Relaxed point defects in BaMgSn (P4/nmm)

Each is one defect in a periodic cell, named by the atoms that it adds and removes. Nearby atoms may have rearranged, and its site needn't be the most stable one. Unless it was free, the lattice is the bulk crystal's, which may come from another functional.

One Ba vacancy (Ba15Mg16Sn16), relaxed in r2SCAN:
47
Lattice="0 -9.8749 8.185 -9.8749 0 8.185 -19.7499 -19.7499 16.37" pbc="T T T"
Ba -3.703 -3.703 5.467
Sn -6.125 -6.125 6.495
Mg -6.282 -8.641 8.062
Mg -8.641 -6.282 8.062
Mg -1.24 -8.641 8.16
Mg -8.641 -1.24 8.16
Sn -8.641 -8.641 9.938
Sn -3.7 -8.641 9.901
Sn -8.641 -3.7 9.901
Ba -11.096 -11.096 10.846
Ba -6.186 -11.096 10.846
Ba -11.096 -6.186 10.846
Ba -13.578 -13.578 13.652
Ba -8.641 -13.594 13.667
Ba -13.594 -8.641 13.667
Ba -8.641 -8.641 13.678
Sn -16.042 -16.042 14.618
Sn -11.114 -11.114 14.618
Sn -11.156 -16 14.68
Sn -16 -11.156 14.68
Mg -11 -18.515 16.247
Mg -18.515 -11 16.247
Mg -16.041 -18.515 16.345
Mg -18.515 -16.041 16.345
Mg -13.604 -16.031 16.391
Mg -16.031 -13.604 16.391
Mg -11.125 -13.552 16.391
Mg -13.552 -11.125 16.391
Sn -18.515 -18.515 17.975
Sn -13.581 -18.515 18.086
Sn -18.515 -13.581 18.086
Sn -13.578 -13.578 18.15
Ba -20.899 -20.899 19.173
Ba -16.132 -20.899 19.173
Ba -20.899 -16.132 19.173
Ba -16.132 -16.132 19.173
Ba -18.515 -23.437 21.852
Ba -23.437 -18.515 21.852
Sn -20.989 -25.917 22.803
Sn -25.917 -20.989 22.803
Sn -21.031 -21.031 22.865
Mg -23.427 -25.906 24.576
Mg -21 -23.479 24.576
Mg -25.906 -23.427 24.576
Mg -23.479 -21 24.576
Sn -23.453 -23.453 26.335
Ba -25.935 -25.935 27.216

One Mg vacancy (Ba16Mg15Sn16), relaxed in r2SCAN:
47
Lattice="0 -9.8749 8.185 -9.8749 0 8.185 -19.7499 -19.7499 16.37" pbc="T T T"
Ba -3.72 -3.732 5.451
Sn -6.172 -6.217 6.419
Mg -6.172 -8.641 8.185
Mg -1.292 -8.641 8.205
Mg -8.622 -6.19 8.185
Mg -3.721 -6.19 8.185
Mg -6.172 -3.761 8.165
Mg -8.672 -1.266 8.185
Sn -8.638 -3.715 9.913
Sn -8.596 -8.641 9.951
Sn -3.748 -8.641 9.951
Ba -11.08 -11.093 10.919
Ba -6.172 -11.121 10.948
Ba -11.08 -6.188 10.919
Ba -8.624 -13.607 13.636
Ba -13.595 -13.549 13.636
Ba -13.566 -8.641 13.607
Ba -8.512 -8.641 13.877
Sn -11.097 -16.049 14.642
Sn -16.047 -11.064 14.604
Sn -11.121 -11.107 14.642
Sn -16.047 -15.927 14.671
Mg -11.052 -18.515 16.39
Mg -18.547 -16.015 16.37
Mg -13.546 -16.015 16.37
Mg -11.109 -13.578 16.37
Mg -16.047 -13.52 16.35
Mg -18.497 -11.091 16.37
Mg -13.596 -11.091 16.37
Sn -18.635 -18.515 18.069
Sn -13.458 -18.515 18.069
Sn -18.513 -13.566 18.098
Sn -13.58 -13.566 18.098
Ba -16.047 -20.856 18.863
Ba -16.047 -16.175 18.863
Ba -21.013 -20.968 19.104
Ba -21.013 -16.063 19.104
Ba -18.499 -23.424 21.821
Ba -18.527 -18.515 21.792
Ba -23.582 -18.515 22.062
Sn -20.996 -25.924 22.827
Sn -20.972 -20.982 22.827
Sn -25.922 -21.104 22.856
Mg -20.984 -23.453 24.555
Mg -23.421 -21.016 24.555
Sn -23.455 -23.465 26.283
Ba -25.922 -25.91 27.318

One Sn vacancy (Ba16Mg16Sn15), relaxed in r2SCAN:
47
Lattice="0 -9.8749 8.185 -9.8749 0 8.185 -19.7499 -19.7499 16.37" pbc="T T T"
Ba -3.703 -3.703 5.498
Sn -6.177 -6.177 6.463
Mg -6.161 -8.641 8.188
Mg -1.228 -8.641 8.168
Mg -8.641 -6.161 8.188
Mg -3.708 -6.183 8.185
Mg -6.183 -3.708 8.185
Mg -8.641 -1.228 8.168
Sn -8.641 -8.641 9.894
Sn -3.652 -8.641 9.921
Sn -8.641 -3.652 9.921
Ba -11.107 -11.107 10.901
Ba -6.174 -11.107 10.901
Ba -11.107 -6.174 10.901
Ba -8.641 -13.599 13.639
Ba -13.599 -8.641 13.639
Ba -8.641 -8.641 13.624
Ba -13.578 -13.578 13.683
Sn -11.104 -16.052 14.648
Sn -16.052 -11.104 14.648
Sn -16.059 -16.059 14.663
Sn -11.097 -11.097 14.663
Mg -16.053 -18.515 16.353
Mg -11.12 -18.515 16.373
Mg -18.515 -16.053 16.353
Mg -13.573 -16.058 16.37
Mg -16.058 -13.573 16.37
Mg -11.098 -13.583 16.37
Mg -18.515 -11.12 16.373
Mg -13.583 -11.098 16.37
Sn -13.629 -18.515 18.105
Sn -18.515 -13.629 18.105
Sn -13.578 -13.578 18.095
Ba -21.062 -21.062 19.079
Ba -15.969 -21.062 19.079
Ba -21.062 -15.969 19.079
Ba -15.969 -15.969 19.079
Ba -18.515 -23.432 21.824
Ba -23.432 -18.515 21.824
Ba -18.515 -18.515 21.889
Sn -20.972 -25.934 22.848
Sn -25.934 -20.972 22.848
Sn -20.979 -20.979 22.833
Mg -20.973 -23.448 24.555
Mg -23.448 -20.973 24.555
Sn -23.453 -23.453 26.28
Ba -25.924 -25.924 27.271
